RbNa2H2F (I4/mmm)

RbNa2H2F was modelled from RbK2H2F (I4/mmm; itself a constructed crystal) by replacing K by Na.

Method
Structure relaxed by r2SCAN in our DFT code. Relaxed separately: the hybrid HSE06 (VASP) and PBEsol (our DFT code).

Computing times, on virtual CPUs of a shared AMD EPYC server
Method | k-points | One run
r2SCAN (our DFT code) | 7×7×7 | 26 s on 1 CPU
PBEsol (our DFT code) | 7×7×7 | 12 s on 1 CPU
rSCAN (GPAW) | 7×7×7 | not given
TM (VASP) | 7×7×7 | not given
DD-RSH-CAM (our DFT code) | 4×4×4 | 33 s on 1 CPU
HSE06 (VASP) | 4×4×4 | not given
RPA@r2SCAN (VASP) | n/a | not given
One run is the wall time to compute the 6-atom cell from scratch, at fixed geometry with those k-points, plus any analysis of its bands, orbitals and charges, which differs between methods. One run of DD-RSH-CAM (our DFT code) leaves out the run for its permittivity. Semilocal runs correct the energies, forces and stresses of HSE06 (VASP) for a coarse k-mesh, and a single run's time leaves them out. The RPA's time for a cell covers about twenty starts of its program, on the primitive cell and several k-meshes, which count as one run.

A machine-learned potential finds that this structure, once disturbed, distorts and gains at least 14 meV per atom. The HSE06 k-mesh is coarse, which can put its gap about 0.05 eV off.

Structure
data_RbNa2H2F
_symmetry_space_group_name_H-M 'I4/mmm'
_symmetry_Int_Tables_number 139
_cell_length_a 3.763
_cell_length_b 3.763
_cell_length_c 15.308
_cell_angle_alpha 90
_cell_angle_beta 90
_cell_angle_gamma 90
loop_
_atom_site_label
_atom_site_fract_x
_atom_site_fract_y
_atom_site_fract_z
H1 0 0 0.1793
F1 0 0 0.5
Na1 0 0 0.3274
Rb1 0 0 0

Stability
At 0 K, r2SCAN finds it unstable, with imaginary vibration at the zone centre (down to 89i cm⁻¹). The RPA's numerical error is about 5 meV per atom in a crystal with a clear gap and 15 in one without, or at times three times that, so it doesn't resolve smaller differences. In RPA@r2SCAN (VASP), at the r2SCAN geometry, this crystal's formation energy from the elements is −1.096 eV/atom.

Properties
Band gap (eV): r2SCAN gives 4.31, HSE06 gives 4.86, PBEsol gives 3.66
Formation energy (eV/atom): r2SCAN gives −1.067, HSE06 gives −0.985, PBEsol gives −0.959
Volume per atom (Å³): r2SCAN gives 18.06, HSE06 gives 18.33, PBEsol gives 17.82
Bulk modulus (GPa): PBEsol gives 25
Harmonic-mean electron mass (m_e): r2SCAN gives 1.141, HSE06 gives 0.965, PBEsol gives 1.022
Harmonic-mean hole mass (m_e): r2SCAN gives 1.73, HSE06 gives 1.63, PBEsol gives 1.54

In r2SCAN the gap is indirect; the valence edge is mainly H s. The hybrid DD-RSH-CAM in our DFT code disagrees on the band gap, giving 6.74 eV. Local-orbital optB88-vdW in the program CP2K disagrees on the harmonic-mean hole mass, giving 1.10 m_e. The cohesive energies that follow leave out zero-point motion and spin-orbit coupling. Auxiliary-field quantum Monte Carlo (AFQMC, in our DFT code with VASP) gives a cohesive energy of 2.52 ± 0.05 eV/atom at the r2SCAN geometry, while PBEsol gives 2.48, r2SCAN gives 2.45, Hartree-Fock gives 1.72 and the RPA on Hartree-Fock's orbitals gives 2.35.